Relaxed structures: P4mm BaTiO3(110) on R3c BiFeO3(11-20)

2 cells of BaTiO3(110) on 1 of BiFeO3(11-20), with [1-10] along [1-10-1]; the film is strained by −0.6% and −2.5% in the plane and +1.8% along its normal. The learned potential PET-MAD placed the film on the substrate, for up to three pairs of terminations. DFT then relaxed up to 6 Å on each side of the interface, with the rest of the substrate held and the rest of the film rigid, and the same atoms of each slab alone.

The strained slab of P4mm BaTiO3(110) alone (14 Ba, 42 O and 14 Ti atoms), relaxed in r2SCAN+rVV10:
70
Lattice="5.5861 0 0 0.056 7.88 0 0 0 33.6" pbc="T T F"
O 4.57 2.226 7.057
O 4.599 6.166 7.057
Ba 0.335 0.257 8.113
Ba 0.363 4.197 8.114
O 2.979 0.259 8.22
O 3.006 4.199 8.22
Ti 3.359 2.237 8.306
Ti 3.387 6.177 8.306
O 1.619 2.228 9.607
O 1.647 6.168 9.607
O 4.475 2.229 9.728
O 4.503 6.169 9.729
O 0.296 0.255 11.069
Ba 3.141 0.263 11.11
Ti 0.458 2.247 11.065
O 0.324 4.195 11.069
Ba 3.169 4.203 11.11
Ti 0.485 6.187 11.065
O 1.71 2.233 12.463
O 1.738 6.173 12.463
O 4.497 2.232 12.555
O 4.526 6.172 12.555
Ba 0.37 0.252 13.94
O 3.075 0.278 13.938
Ti 3.254 2.204 13.943
Ba 0.398 4.192 13.94
O 3.103 4.218 13.938
Ti 3.282 6.144 13.943
O 4.487 2.238 15.337
O 4.515 6.178 15.337
O 1.696 2.238 15.399
O 1.724 6.178 15.399
O 0.281 0.278 16.799
Ba 3.163 0.252 16.801
Ti 0.461 2.204 16.804
O 0.309 4.218 16.799
Ba 3.191 4.192 16.801
Ti 0.489 6.144 16.804
O 1.694 2.238 18.198
O 1.722 6.178 18.198
O 4.489 2.238 18.26
O 4.517 6.178 18.26
Ba 0.37 0.252 19.662
O 3.075 0.278 19.659
Ti 3.254 2.204 19.665
Ba 0.398 4.192 19.662
O 3.103 4.218 19.659
Ti 3.282 6.144 19.665
O 1.696 2.238 21.121
O 4.487 2.238 21.059
O 1.724 6.178 21.121
O 4.515 6.178 21.059
O 0.3 0.274 22.533
Ba 3.148 0.258 22.481
Ti 0.463 2.213 22.545
O 0.328 4.214 22.533
Ba 3.175 4.198 22.481
Ti 0.491 6.153 22.545
O 4.485 2.236 23.879
O 4.513 6.176 23.879
O 1.626 2.234 23.993
O 1.654 6.174 23.993
Ti 3.362 2.231 25.291
Ti 3.39 6.171 25.291
O 2.98 0.266 25.387
O 3.008 4.206 25.387
Ba 0.339 0.255 25.514
Ba 0.367 4.195 25.514
O 4.562 2.229 26.555
O 4.59 6.169 26.555

The interface (14 Ba, 14 Bi, 14 Fe, 84 O and 14 Ti atoms), relaxed in r2SCAN+rVV10:
140
Lattice="5.5861 0 0 0.056 7.88 0 0 0 53.76" pbc="T T F"
O 1.236 6.651 7.369
O 1.953 2.045 7.725
Bi 2.511 0.028 8.369
O 0.556 4.12 8.372
Bi 2.807 3.88 8.623
Fe 0.474 5.918 8.861
Fe 0.45 2.299 8.985
O 0.591 0.458 9.296
O 2.131 5.901 9.869
O 4.46 2.699 9.965
O 1.821 2.822 10.292
O 4.902 6.094 10.306
O 3.373 0.312 11.13
Bi 0.006 0.077 11.511
Fe 3.163 2.195 11.492
Fe 3.128 6.19 11.453
Bi 5.613 4.102 11.592
O 3.432 4.306 11.909
O 4.884 2.174 12.614
O 1.757 6.551 12.776
O 4.549 6.59 12.976
O 2.11 2.106 13.123
O 0.609 4.245 13.863
Bi 2.832 0.027 14.247
Fe 0.333 2.194 14.247
Bi 2.86 3.967 14.247
Fe 0.361 6.134 14.247
O 0.581 0.304 14.631
O 2.138 6.046 15.371
O 4.521 2.65 15.518
O 1.728 2.65 15.755
O 4.931 6.046 15.902
O 3.374 0.304 16.642
Bi 0.039 0.027 17.026
Fe 3.126 2.194 17.026
Bi 0.067 3.967 17.026
Fe 3.154 6.134 17.026
O 3.402 4.245 17.41
O 4.903 2.106 18.151
O 1.756 6.59 18.297
O 4.549 6.59 18.534
O 2.11 2.106 18.681
O 0.609 4.245 19.421
Bi 2.832 0.027 19.805
Fe 0.333 2.194 19.805
Bi 2.86 3.967 19.805
Fe 0.361 6.134 19.805
O 0.581 0.304 20.189
O 2.138 6.046 20.929
O 4.53 2.673 21.068
O 1.729 2.654 21.296
O 4.93 6.016 21.437
O 3.399 0.291 22.19
Fe 3.136 2.183 22.548
Bi 0.032 0.005 22.604
Bi 0.063 3.96 22.566
Fe 3.167 6.089 22.563
O 3.417 4.21 22.962
O 4.906 2.106 23.653
O 1.806 6.463 23.884
O 4.548 6.542 24.003
O 2.117 2.113 24.18
O 0.581 4.197 25.093
Fe 0.266 2.15 25.334
Bi 2.811 3.851 25.348
Fe 0.27 6.132 25.345
Bi 2.818 7.826 25.34
O 0.555 0.271 25.452
O 4.44 2.337 26.649
O 1.909 6.17 26.64
O 1.765 2.408 26.772
O 4.595 6.155 26.799
Ba 0.33 0.249 28.137
O 3.098 0.3 28.065
Ti 3.181 2.168 28.133
Ba 0.36 4.193 28.137
Ti 3.241 6.085 28.131
O 3.15 4.237 28.187
O 4.525 2.228 29.507
O 1.732 6.196 29.544
O 1.73 2.224 29.57
O 4.533 6.209 29.563
Ba 3.154 0.247 30.974
O 0.317 0.284 30.978
Ti 0.436 2.2 30.968
O 0.344 4.218 30.95
Ba 3.184 4.19 30.977
Ti 0.458 6.146 30.958
O 1.702 2.243 32.366
O 4.503 2.239 32.41
O 1.735 6.177 32.357
O 4.537 6.175 32.422
Ba 0.371 0.253 33.814
O 3.076 0.279 33.812
Ti 3.255 2.205 33.818
Ba 0.399 4.193 33.814
O 3.104 4.219 33.812
Ti 3.283 6.145 33.818
O 4.488 2.239 35.212
O 4.516 6.179 35.212
O 1.697 2.239 35.274
O 1.725 6.179 35.274
O 0.283 0.279 36.673
Ba 3.164 0.253 36.675
Ti 0.462 2.205 36.678
O 0.311 4.219 36.673
Ba 3.192 4.193 36.675
Ti 0.49 6.145 36.678
O 1.695 2.239 38.073
O 4.49 2.239 38.135
O 1.723 6.179 38.073
O 4.518 6.179 38.135
Ba 0.371 0.253 39.536
O 3.076 0.279 39.534
Ti 3.255 2.205 39.539
Ba 0.399 4.193 39.536
O 3.104 4.219 39.534
Ti 3.283 6.145 39.539
O 4.488 2.239 40.934
O 4.516 6.179 40.934
O 1.697 2.239 40.996
O 1.725 6.179 40.996
O 0.301 0.275 42.407
Ba 3.149 0.259 42.356
Ti 0.464 2.214 42.419
O 0.329 4.215 42.407
Ba 3.177 4.199 42.356
Ti 0.492 6.154 42.419
O 4.486 2.237 43.754
O 4.514 6.177 43.754
O 1.627 2.235 43.868
O 1.655 6.175 43.868
Ti 3.363 2.232 45.166
Ti 3.391 6.172 45.166
O 2.982 0.267 45.261
O 3.01 4.207 45.261
Ba 0.341 0.256 45.388
Ba 0.369 4.196 45.388
O 4.563 2.23 46.43
O 4.591 6.17 46.43

The interface (14 Ba, 14 Bi, 14 Fe, 84 O and 14 Ti atoms), relaxed in r2SCAN+rVV10:
140
Lattice="5.5861 0 0 0.056 7.88 0 0 0 53.76" pbc="T T F"
O 4.912 6.392 7.445
O 4.063 2.025 7.614
O 0.681 3.94 8.088
Bi 3.659 0.005 8.328
Bi 2.898 3.822 8.56
Fe 0.043 2.312 8.757
Fe 0.363 5.732 8.76
O 0.051 0.487 9.1
O 2.006 5.811 9.691
O 1.801 2.571 9.976
O 4.423 2.894 10.091
O 4.821 5.988 10.305
O 3.378 0.286 10.986
Fe 3.048 6.154 11.319
Bi 5.575 0.065 11.427
Fe 3.067 2.179 11.384
Bi 5.564 4.093 11.56
O 3.353 4.306 11.886
O 4.871 2.115 12.569
O 1.758 6.572 12.685
O 4.549 6.59 12.912
O 2.11 2.106 13.059
O 0.609 4.245 13.799
Bi 2.832 0.027 14.183
Fe 0.333 2.194 14.183
Bi 2.86 3.967 14.183
Fe 0.361 6.134 14.183
O 0.581 0.304 14.567
O 2.138 6.046 15.307
O 4.521 2.65 15.454
O 1.728 2.65 15.691
O 4.931 6.046 15.838
O 3.374 0.304 16.578
Bi 0.039 0.027 16.962
Fe 3.126 2.194 16.962
Bi 0.067 3.967 16.962
Fe 3.154 6.134 16.962
O 3.402 4.245 17.346
O 4.903 2.106 18.086
O 1.756 6.59 18.233
O 4.549 6.59 18.47
O 2.11 2.106 18.617
O 0.609 4.245 19.357
Bi 2.832 0.027 19.741
Fe 0.333 2.194 19.741
Bi 2.86 3.967 19.741
Fe 0.361 6.134 19.741
O 0.581 0.304 20.125
O 2.138 6.046 20.865
O 4.526 2.677 21.001
O 1.728 2.656 21.235
O 4.927 6.013 21.372
O 3.394 0.291 22.122
Bi 0.034 0.002 22.54
Fe 3.139 2.182 22.478
Bi 0.064 3.965 22.503
Fe 3.161 6.09 22.501
O 3.416 4.209 22.91
O 4.907 2.102 23.575
O 1.797 6.465 23.821
O 4.536 6.55 23.932
O 2.127 2.1 24.125
O 0.558 4.195 25.024
Fe 0.224 2.158 25.274
Bi 2.814 3.842 25.277
Fe 0.227 6.132 25.293
Bi 2.797 7.844 25.261
O 0.538 0.275 25.388
O 4.39 2.35 26.555
O 1.863 6.171 26.591
O 1.724 2.408 26.713
O 4.551 6.159 26.733
O 3.069 0.306 28.004
Ba 0.262 0.249 28.064
Ti 3.054 2.171 28.085
Ba 0.29 4.197 28.063
O 3.124 4.237 28.124
Ti 3.116 6.085 28.058
O 1.734 2.23 29.483
O 4.531 2.231 29.463
O 1.736 6.201 29.456
O 4.535 6.21 29.514
Ba 3.056 0.248 30.905
O 0.31 0.286 30.909
Ti 0.233 2.201 30.899
O 0.334 4.219 30.882
Ba 3.085 4.201 30.908
Ti 0.261 6.146 30.89
O 1.729 2.239 32.347
O 4.532 2.24 32.284
O 1.764 6.174 32.344
O 4.569 6.175 32.301
O 3.138 0.248 33.742
Ba 0.257 0.275 33.744
Ti 2.987 2.262 33.747
Ba 0.285 4.215 33.744
O 3.166 4.188 33.742
Ti 3.015 6.202 33.747
O 1.754 2.228 35.142
O 1.782 6.168 35.142
O 4.545 2.228 35.204
O 4.573 6.168 35.204
O 0.345 0.248 36.603
Ba 3.05 0.275 36.605
Ti 0.194 2.262 36.608
O 0.373 4.188 36.603
Ba 3.078 4.215 36.605
Ti 0.222 6.202 36.608
O 4.547 2.228 38.003
O 4.575 6.168 38.003
O 1.752 2.228 38.065
O 1.78 6.168 38.065
O 3.138 0.248 39.464
Ba 0.257 0.275 39.466
Ti 2.987 2.262 39.469
Ba 0.285 4.215 39.466
O 3.166 4.188 39.464
Ti 3.015 6.202 39.469
O 1.754 2.228 40.863
O 4.545 2.228 40.925
O 1.782 6.168 40.863
O 4.573 6.168 40.925
O 0.327 0.253 42.337
Ba 3.065 0.269 42.286
Ti 0.192 2.253 42.349
O 0.355 4.193 42.337
Ba 3.093 4.208 42.286
Ti 0.22 6.193 42.349
O 1.756 2.23 43.683
O 1.784 6.17 43.683
O 4.615 2.232 43.798
O 4.643 6.172 43.798
Ti 2.879 2.235 45.095
Ti 2.907 6.175 45.095
O 3.232 0.26 45.191
O 3.26 4.2 45.191
Ba 0.287 0.271 45.318
Ba 0.315 4.211 45.318
O 1.679 2.237 46.359
O 1.707 6.177 46.359
